Relaxed structures: Pa-3 CuS2(100) on Pm-3m CoAl(110)

2 cells of CuS2(100) on 6 of CoAl(110), with [01-1] along [1-10]; the film is strained by +3.7% and −2.2% in the plane and −0.6% along its normal. The learned potential PET-MAD placed the film on the substrate, for up to three pairs of terminations. DFT then relaxed up to 6 Å on each side of the interface, with the rest of the substrate held and the rest of the film rigid, and the same atoms of each slab alone.

The interface (36 Al, 36 Co, 16 Cu and 32 S atoms), relaxed in r2SCAN+rVV10:
120
Lattice="0 7.9663 0 -8.4495 0 0 0 0 35.84" pbc="T T F"
Al -7.041 0.005 7.041
Al -4.224 0.005 7.041
Al -1.408 0.005 7.041
Al -7.041 3.988 7.041
Al -4.224 3.988 7.041
Al -1.408 3.988 7.041
Co -8.449 1.994 7.2
Co -5.632 1.994 7.2
Co -2.816 1.994 7.2
Co -8.449 5.978 7.2
Co -5.632 5.978 7.2
Co -2.816 5.978 7.2
Co -5.633 -0.001 9.137
Co -2.816 -0.001 9.137
Co 0 -0.001 9.137
Al -7.041 1.991 9.091
Al -4.225 1.991 9.091
Al -1.408 1.991 9.091
Co -5.633 3.982 9.137
Co -2.816 3.982 9.137
Co 0 3.982 9.137
Al -7.041 5.974 9.091
Al -4.225 5.974 9.091
Al -1.408 5.974 9.091
Al -7.042 0 11.084
Al -4.225 0 11.084
Al -1.409 0 11.084
Co -5.633 1.992 11.094
Co -2.816 1.992 11.094
Co 0 1.992 11.094
Al -7.042 3.983 11.084
Al -4.225 3.983 11.084
Al -1.409 3.983 11.084
Co -5.633 5.975 11.094
Co -2.816 5.975 11.094
Co 0 5.975 11.094
Co -8.447 0.003 13.082
Co -5.636 0.001 13.088
Co -2.817 0.002 13.079
Al -7.042 1.992 13.089
Al -4.226 1.991 13.087
Al -1.408 1.995 13.089
Co -5.633 3.984 13.077
Co -2.817 3.98 13.081
Co -0.002 3.981 13.083
Al -7.046 5.98 13.081
Al -4.222 5.978 13.079
Al -1.409 5.976 13.08
Al -7.053 0.011 15.101
Al -4.214 0.007 15.078
Al -1.402 0.005 15.062
Co -8.446 2.003 15.091
Co -5.636 1.985 15.083
Co -2.82 1.993 15.082
Al -7.032 3.992 15.06
Al -4.235 3.985 15.068
Al -1.416 3.994 15.091
Co -5.636 5.984 15.056
Co -2.816 5.971 15.058
Co -0.004 5.979 15.063
Co -2.726 0.029 17.019
Co -5.654 4.036 17.033
Co -8.385 4.081 16.983
Co -2.884 4.078 16.999
Co -5.579 0.049 17.05
Co -0.097 0.043 17.073
Al -7.018 1.987 17.136
Al -4.23 2.036 17.132
Al -1.43 2.117 17.114
Al -1.413 5.929 17.14
Al -4.218 5.994 17.055
Al -7.057 6.058 17.074
S -8.42 2.958 18.832
S -1.457 7.864 18.771
S -2.857 2.91 18.91
S -4.923 7.304 18.975
S -5.667 4.155 19.166
Cu -3.539 5.018 19.618
Cu -7.829 5.054 19.634
Cu -7.61 1.038 19.664
Cu -3.877 1.139 19.819
S -1.507 6.033 20.019
S -6.653 7.047 20.243
S -5.711 2.389 20.35
S -3.479 0.301 21.898
S -0.244 1.125 21.869
S -7.882 4.253 21.935
S -4.367 5.152 21.872
Cu -1.448 7.092 22.438
Cu -5.675 3.182 22.531
Cu -5.702 7.108 22.481
Cu -1.404 3.099 22.605
S -3.461 1.979 23.049
S -2.684 5.111 23.016
S -7.013 1.111 23.063
S -7.872 5.923 23.075
S -0.617 3.116 24.781
S -5.676 3.941 24.775
S -4.842 7.099 24.781
S -1.451 7.924 24.775
Cu -7.815 1.137 25.41
Cu -3.551 1.102 25.395
Cu -7.775 5.085 25.395
Cu -3.59 5.12 25.41
S -5.675 2.26 25.895
S -2.316 3.106 25.91
S -1.45 6.243 25.895
S -6.541 7.089 25.91
S -3.508 0.346 27.765
S -0.121 1.19 27.82
S -7.732 4.33 27.765
S -4.345 5.173 27.82
Cu -5.515 3.083 28.059
Cu -1.487 3.24 28.068
Cu -1.29 7.066 28.059
Cu -5.712 7.223 28.068
S -3.48 2.059 28.84
S -7.705 6.042 28.84
S -6.801 1.219 28.876
S -2.577 5.202 28.876

The strained slab of Pa-3 CuS2(100) alone (16 Cu and 32 S atoms), relaxed in r2SCAN+rVV10:
48
Lattice="0 7.9663 0 -8.4495 0 0 0 0 23.04" pbc="T T F"
S -1.374 0.11 6.635
S -0.44 3.213 6.594
S -5.599 4.093 6.636
S -4.664 7.196 6.594
Cu -3.446 1.121 7.349
Cu -7.801 1.236 7.346
Cu -7.671 5.104 7.349
Cu -3.577 5.22 7.346
S -2.225 3.202 7.621
S -6.449 7.185 7.62
S -5.601 2.36 7.68
S -1.376 6.343 7.68
S -0.188 1.142 9.545
S -4.413 5.125 9.544
S -3.551 0.294 9.559
S -7.776 4.277 9.559
Cu -5.652 3.13 10.065
Cu -1.452 3.153 10.057
Cu -5.677 7.136 10.058
Cu -1.427 7.113 10.065
S -6.942 1.141 10.671
S -3.554 1.974 10.675
S -2.717 5.124 10.671
S -7.779 5.957 10.675
S -0.605 3.139 12.361
S -5.663 3.964 12.355
S -4.829 7.122 12.361
S -1.439 7.948 12.355
Cu -3.538 1.126 12.975
Cu -7.803 1.16 12.991
Cu -7.763 5.109 12.975
Cu -3.578 5.143 12.991
S -5.663 2.284 13.475
S -2.304 3.129 13.489
S -1.438 6.267 13.475
S -6.529 7.112 13.489
S -3.496 0.37 15.345
S -7.72 4.353 15.345
S -0.108 1.213 15.4
S -4.333 5.196 15.4
Cu -5.503 3.106 15.639
Cu -1.475 3.263 15.648
Cu -1.278 7.089 15.639
Cu -5.699 7.246 15.648
S -3.468 2.082 16.42
S -7.693 6.066 16.42
S -6.789 1.242 16.456
S -2.564 5.225 16.456
